Relaxed structures from a DFT study of the reaction SiHCl3(g) → SiHCl2* + Cl* (dissociative adsorption) at the two atoms of one dimer (bare Si and bare Si) on otherwise H-covered Si0.75Ge0.25(001)-2×1, strained to the lattice of Si (−1.0%)

They can include metastable forms and reference structures, such as a clean host or a free molecule. Learned potentials proposed many of the starting structures, and made any amorphous part.

A slab (Cl3Ge27H47Si86), relaxed in r2SCAN+rVV10 with the first 64 atoms held:
163
Lattice="15.3748 0 0 0 15.3748 0 0 0 27.5" pbc="T T F"
H 1.922 0.796 6.033
H 5.766 0.796 6.033
H 9.609 0.796 6.033
H 13.453 0.758 6
H 1.922 3.047 6.033
H 5.766 3.047 6.033
H 9.609 3.047 6.033
H 13.453 3.085 6
H 1.922 4.64 6.033
H 5.766 4.64 6.033
H 9.609 4.602 6
H 13.453 4.602 6
H 1.922 6.891 6.033
H 5.766 6.891 6.033
H 9.609 6.929 6
H 13.453 6.929 6
H 1.922 8.446 6
H 5.766 8.483 6.033
H 9.609 8.483 6.033
H 13.453 8.483 6.033
H 5.766 10.735 6.033
H 9.609 10.735 6.033
H 13.453 10.735 6.033
H 1.922 10.773 6
H 1.922 12.327 6.033
H 5.766 12.327 6.033
H 9.609 12.327 6.033
H 13.453 12.327 6.033
H 1.922 14.579 6.033
H 5.766 14.579 6.033
H 9.609 14.579 6.033
H 13.453 14.579 6.033
Si 1.922 1.922 7.009
Si 5.766 1.922 7.009
Si 9.609 1.922 7.009
Ge 13.453 1.922 7.009
Si 1.922 5.766 7.009
Si 5.766 5.766 7.009
Ge 9.609 5.766 7.009
Ge 13.453 5.766 7.009
Ge 1.922 9.609 7.009
Si 5.766 9.609 7.009
Si 9.609 9.609 7.009
Si 13.453 9.609 7.009
Si 1.922 13.453 7.009
Si 5.766 13.453 7.009
Si 9.609 13.453 7.009
Si 13.453 13.453 7.009
Si 0 1.922 8.391
Ge 3.844 1.922 8.391
Si 7.687 1.922 8.391
Si 11.531 1.922 8.391
Ge 0 5.766 8.391
Si 3.844 5.766 8.391
Si 7.687 5.766 8.391
Si 11.531 5.766 8.391
Si 0 9.609 8.391
Si 3.844 9.609 8.391
Si 7.687 9.609 8.391
Si 11.531 9.609 8.391
Ge 0 13.453 8.391
Ge 3.844 13.453 8.391
Si 7.687 13.453 8.391
Si 11.531 13.453 8.391
Si 7.629 3.843 9.733
Si 11.576 3.843 9.738
Si 7.677 11.533 9.733
Si 11.549 11.532 9.738
Si 7.66 0 9.761
Ge 11.564 -0.001 9.794
Si 15.35 0.025 9.777
Si 15.34 3.819 9.778
Si 3.854 3.868 9.769
Si 0.003 7.713 9.766
Si 3.864 7.689 9.753
Ge 7.663 7.685 9.798
Ge 11.55 7.688 9.785
Si 3.852 11.509 9.762
Si 15.366 11.504 9.767
Ge 3.876 15.371 9.845
Ge 9.596 3.844 11.048
Si 9.609 11.542 11.027
Si 1.885 0.006 11.108
Si 1.911 3.844 11.063
Si 1.932 7.691 11.064
Si 9.615 7.695 11.141
Si 1.924 11.522 11.066
Si 9.579 15.373 11.085
Si 13.488 0.007 11.238
Si 5.754 3.84 11.174
Si 13.443 3.816 11.205
Si 5.731 7.688 11.208
Ge 13.453 11.526 11.227
Ge 5.773 11.559 11.205
Si 5.813 15.353 11.25
Ge 13.498 7.712 11.257
Si 1.91 1.938 12.401
Si 9.609 1.908 12.407
Si 1.902 5.764 12.386
Si 9.644 5.764 12.436
Si 1.921 9.606 12.397
Si 9.654 9.652 12.396
Si 1.922 13.443 12.396
Si 9.599 13.442 12.373
Ge 5.74 1.934 12.644
Si 13.425 1.92 12.622
Ge 5.72 5.754 12.627
Si 13.497 13.476 12.631
Ge 13.449 5.727 12.689
Ge 5.763 9.591 12.666
Si 13.451 9.623 12.709
Si 5.789 13.468 12.673
Ge 0.072 1.938 13.928
Si 11.423 1.922 13.883
Si 3.694 1.952 13.906
Si 0.133 5.765 13.925
Si 3.686 5.757 13.902
Si 0.118 9.612 13.908
Si 3.709 9.586 13.914
Si 11.423 9.57 13.94
Si 7.828 9.674 13.907
Si 0.119 13.438 13.901
Si 7.822 13.431 13.903
Si 3.743 13.457 13.877
Ge 11.452 13.452 13.89
Ge 7.803 1.898 13.961
Ge 7.775 5.735 13.973
Si 11.406 5.808 13.964
Si 8.774 7.727 14.719
Si 10.833 0.018 15.135
Si 3.12 3.854 15.149
Si 0.73 7.694 15.126
Si 3.127 7.674 15.131
Si 0.692 11.527 15.141
Si 10.857 11.506 15.149
Si 0.688 15.346 15.143
Ge 3.127 0.002 15.157
Si 10.925 3.84 15.151
Si 0.722 3.872 15.178
Ge 3.135 11.535 15.162
Si 8.457 11.549 15.157
Si 8.435 15.316 15.16
Ge 8.495 3.815 15.28
Si 10.977 7.701 15.325
H 11.395 0.016 16.517
H 11.513 3.782 16.52
H 3.7 3.858 16.524
H 0.221 7.703 16.526
H 3.675 7.663 16.519
H 0.14 11.528 16.527
H 7.887 11.537 16.536
H 11.39 11.543 16.542
H 0.142 15.332 16.532
H 0.174 3.881 16.566
H 3.706 11.549 16.587
H 7.898 15.291 16.552
H 3.7 15.369 16.581
H 7.928 3.845 16.705
H 13.399 6.239 16.72
Si 13.296 6.687 18.113
Cl 13.316 8.717 18.229
Cl 11.588 5.97 18.946
Cl 14.888 5.957 19.152

A slab (Cl3Ge27H47Si86), relaxed in r2SCAN+rVV10 with the first 64 atoms held:
163
Lattice="15.3748 0 0 0 15.3748 0 0 0 27.5" pbc="T T F"
H 1.922 0.796 6.033
H 5.766 0.796 6.033
H 9.609 0.796 6.033
H 13.453 0.758 6
H 1.922 3.047 6.033
H 5.766 3.047 6.033
H 9.609 3.047 6.033
H 13.453 3.085 6
H 1.922 4.64 6.033
H 5.766 4.64 6.033
H 9.609 4.602 6
H 13.453 4.602 6
H 1.922 6.891 6.033
H 5.766 6.891 6.033
H 9.609 6.929 6
H 13.453 6.929 6
H 1.922 8.446 6
H 5.766 8.483 6.033
H 9.609 8.483 6.033
H 13.453 8.483 6.033
H 5.766 10.735 6.033
H 9.609 10.735 6.033
H 13.453 10.735 6.033
H 1.922 10.773 6
H 1.922 12.327 6.033
H 5.766 12.327 6.033
H 9.609 12.327 6.033
H 13.453 12.327 6.033
H 1.922 14.579 6.033
H 5.766 14.579 6.033
H 9.609 14.579 6.033
H 13.453 14.579 6.033
Si 1.922 1.922 7.009
Si 5.766 1.922 7.009
Si 9.609 1.922 7.009
Ge 13.453 1.922 7.009
Si 1.922 5.766 7.009
Si 5.766 5.766 7.009
Ge 9.609 5.766 7.009
Ge 13.453 5.766 7.009
Ge 1.922 9.609 7.009
Si 5.766 9.609 7.009
Si 9.609 9.609 7.009
Si 13.453 9.609 7.009
Si 1.922 13.453 7.009
Si 5.766 13.453 7.009
Si 9.609 13.453 7.009
Si 13.453 13.453 7.009
Si 0 1.922 8.391
Ge 3.844 1.922 8.391
Si 7.687 1.922 8.391
Si 11.531 1.922 8.391
Ge 0 5.766 8.391
Si 3.844 5.766 8.391
Si 7.687 5.766 8.391
Si 11.531 5.766 8.391
Si 0 9.609 8.391
Si 3.844 9.609 8.391
Si 7.687 9.609 8.391
Si 11.531 9.609 8.391
Ge 0 13.453 8.391
Ge 3.844 13.453 8.391
Si 7.687 13.453 8.391
Si 11.531 13.453 8.391
Si 7.629 3.845 9.734
Si 11.576 3.844 9.739
Si 7.675 11.533 9.733
Si 11.549 11.532 9.738
Si 7.659 -0.001 9.759
Si 15.35 0.025 9.776
Si 15.341 3.82 9.779
Si 3.854 3.868 9.77
Si 0.003 7.713 9.767
Si 3.865 7.689 9.754
Ge 7.664 7.685 9.799
Ge 11.552 7.688 9.785
Si 3.852 11.508 9.762
Si 15.367 11.504 9.767
Ge 3.875 15.371 9.844
Ge 11.565 15.373 9.793
Si 9.608 11.544 11.025
Si 1.885 0.006 11.107
Si 1.911 3.845 11.065
Ge 9.596 3.847 11.05
Si 1.933 7.69 11.064
Si 9.618 7.693 11.141
Si 1.924 11.522 11.066
Si 9.578 15.37 11.081
Si 13.489 0.007 11.236
Si 5.754 3.842 11.176
Si 13.443 3.817 11.205
Si 5.732 7.687 11.208
Ge 13.453 11.527 11.225
Ge 5.772 11.557 11.207
Si 5.812 15.352 11.247
Ge 13.499 7.709 11.259
Si 1.909 1.937 12.401
Si 9.605 1.905 12.399
Si 1.901 5.765 12.39
Si 9.654 5.765 12.445
Si 1.922 9.605 12.397
Si 9.655 9.653 12.391
Si 1.923 13.443 12.395
Si 9.599 13.442 12.373
Ge 5.739 1.933 12.64
Si 13.428 1.919 12.619
Ge 5.722 5.758 12.632
Si 13.497 13.476 12.63
Ge 13.451 5.725 12.694
Ge 5.762 9.588 12.67
Si 13.454 9.624 12.705
Si 5.788 13.468 12.672
Ge 0.072 1.938 13.929
Si 11.421 1.915 13.869
Si 3.695 1.95 13.904
Si 0.134 5.766 13.932
Si 3.685 5.761 13.906
Si 0.118 9.611 13.906
Si 3.707 9.583 13.918
Si 11.425 9.576 13.931
Si 7.832 9.671 13.907
Si 0.119 13.439 13.899
Si 7.821 13.431 13.902
Si 3.743 13.457 13.876
Ge 11.453 13.454 13.889
Ge 7.8 1.895 13.955
Ge 7.781 5.741 13.979
Si 11.415 5.808 13.982
Si 8.793 7.731 14.722
Si 10.832 0.021 15.133
Si 10.921 3.824 15.142
Si 3.125 3.853 15.146
Si 0.713 7.697 15.139
Si 3.114 7.674 15.14
Si 0.692 11.528 15.137
Si 10.857 11.507 15.145
Si 0.688 15.346 15.143
Ge 3.127 0.002 15.156
Si 0.728 3.871 15.179
Ge 3.134 11.535 15.161
Si 8.457 11.549 15.154
Si 8.435 15.317 15.159
Ge 8.492 3.81 15.274
Si 11.001 7.715 15.335
H 11.396 0.028 16.515
H 11.503 3.712 16.511
H 3.704 3.855 16.522
H 0.176 7.71 16.53
H 3.67 7.665 16.525
H 0.14 11.529 16.523
H 7.888 11.537 16.533
H 11.391 11.537 16.539
H 0.143 15.331 16.532
H 0.193 3.871 16.571
H 3.703 11.552 16.587
H 7.897 15.294 16.551
H 3.701 15.37 16.58
H 7.931 3.831 16.703
H 10.461 5.759 17.714
Cl 13.353 5.909 17.786
Si 11.531 5.975 18.691
Cl 11.285 7.778 19.59
Cl 11.452 4.497 20.089

A slab (Cl3Ge27H47Si86), relaxed in r2SCAN+rVV10 with the first 64 atoms held:
163
Lattice="15.3748 0 0 0 15.3748 0 0 0 27.5" pbc="T T F"
H 1.922 0.796 6.033
H 5.766 0.796 6.033
H 9.609 0.796 6.033
H 13.453 0.758 6
H 1.922 3.047 6.033
H 5.766 3.047 6.033
H 9.609 3.047 6.033
H 13.453 3.085 6
H 1.922 4.64 6.033
H 5.766 4.64 6.033
H 9.609 4.602 6
H 13.453 4.602 6
H 1.922 6.891 6.033
H 5.766 6.891 6.033
H 9.609 6.929 6
H 13.453 6.929 6
H 1.922 8.446 6
H 5.766 8.483 6.033
H 9.609 8.483 6.033
H 13.453 8.483 6.033
H 5.766 10.735 6.033
H 9.609 10.735 6.033
H 13.453 10.735 6.033
H 1.922 10.773 6
H 1.922 12.327 6.033
H 5.766 12.327 6.033
H 9.609 12.327 6.033
H 13.453 12.327 6.033
H 1.922 14.579 6.033
H 5.766 14.579 6.033
H 9.609 14.579 6.033
H 13.453 14.579 6.033
Si 1.922 1.922 7.009
Si 5.766 1.922 7.009
Si 9.609 1.922 7.009
Ge 13.453 1.922 7.009
Si 1.922 5.766 7.009
Si 5.766 5.766 7.009
Ge 9.609 5.766 7.009
Ge 13.453 5.766 7.009
Ge 1.922 9.609 7.009
Si 5.766 9.609 7.009
Si 9.609 9.609 7.009
Si 13.453 9.609 7.009
Si 1.922 13.453 7.009
Si 5.766 13.453 7.009
Si 9.609 13.453 7.009
Si 13.453 13.453 7.009
Si 0 1.922 8.391
Ge 3.844 1.922 8.391
Si 7.687 1.922 8.391
Si 11.531 1.922 8.391
Ge 0 5.766 8.391
Si 3.844 5.766 8.391
Si 7.687 5.766 8.391
Si 11.531 5.766 8.391
Si 0 9.609 8.391
Si 3.844 9.609 8.391
Si 7.687 9.609 8.391
Si 11.531 9.609 8.391
Ge 0 13.453 8.391
Ge 3.844 13.453 8.391
Si 7.687 13.453 8.391
Si 11.531 13.453 8.391
Si 7.629 3.844 9.734
Si 11.579 3.842 9.735
Si 7.674 11.531 9.737
Si 11.545 11.53 9.74
Si 7.66 0 9.76
Ge 11.566 -0.001 9.791
Si 15.35 0.026 9.775
Si 15.341 3.819 9.778
Si 3.855 3.868 9.769
Si 0.005 7.714 9.766
Si 3.865 7.691 9.754
Ge 7.66 7.686 9.798
Ge 11.55 7.69 9.783
Si 3.852 11.507 9.764
Si 15.366 11.503 9.768
Ge 3.876 15.372 9.843
Ge 9.601 3.838 11.044
Si 9.605 11.536 11.034
Si 1.885 0.008 11.105
Si 9.581 -0.001 11.081
Si 1.912 3.845 11.062
Si 1.934 7.693 11.065
Si 9.615 7.695 11.136
Si 1.924 11.519 11.069
Si 13.489 0.01 11.235
Si 5.753 3.844 11.177
Si 13.443 3.814 11.202
Si 5.73 7.692 11.212
Ge 13.451 11.525 11.225
Ge 5.772 11.552 11.214
Si 5.812 15.353 11.248
Ge 13.499 7.711 11.253
Si 1.91 1.938 12.4
Si 9.612 1.906 12.406
Si 1.903 5.765 12.385
Si 9.656 5.761 12.423
Si 1.924 9.604 12.406
Si 9.651 9.643 12.409
Si 1.921 13.444 12.392
Si 9.602 13.444 12.368
Ge 5.74 1.934 12.641
Si 13.425 1.92 12.622
Ge 5.72 5.761 12.631
Si 13.497 13.479 12.624
Ge 13.448 5.725 12.683
Ge 5.761 9.586 12.688
Si 13.447 9.62 12.704
Si 5.787 13.468 12.671
Ge 0.072 1.939 13.927
Si 11.424 1.924 13.885
Si 3.695 1.952 13.905
Si 0.131 5.764 13.918
Si 3.683 5.762 13.907
Si 0.111 9.608 13.904
Si 3.704 9.58 13.94
Si 11.425 9.556 13.945
Si 7.828 9.665 13.938
Si 0.116 13.442 13.894
Si 7.824 13.439 13.893
Si 3.741 13.459 13.873
Ge 11.456 13.456 13.883
Ge 7.802 1.902 13.956
Ge 7.791 5.748 13.951
Si 11.41 5.817 13.963
Si 8.812 7.721 14.733
Si 10.833 0.019 15.134
Si 10.922 3.847 15.144
Si 3.121 3.854 15.147
Si 0.697 7.691 15.135
Si 0.679 11.529 15.131
Si 10.869 11.506 15.136
Si 8.472 11.564 15.147
Si 0.687 15.346 15.141
Ge 3.126 0.002 15.155
Si 0.723 3.875 15.173
Si 3.099 7.666 15.15
Ge 3.119 11.544 15.162
Si 8.435 15.32 15.157
Ge 8.493 3.827 15.263
Si 11.026 7.695 15.373
H 11.394 0.013 16.517
H 11.501 3.799 16.519
H 3.699 3.857 16.523
H 3.639 7.634 16.539
H 0.145 7.688 16.521
H 0.129 11.535 16.518
H 11.394 11.546 16.533
H 7.924 11.595 16.533
H 0.141 15.33 16.529
H 7.897 15.29 16.549
H 0.178 3.886 16.562
H 3.661 11.593 16.596
H 3.699 15.367 16.579
H 7.92 3.851 16.688
Cl 5.74 9.747 17.586
Cl 7.257 6.813 17.695
H 8.588 9.358 17.789
Si 7.357 8.754 18.311
Cl 7.352 8.822 20.335
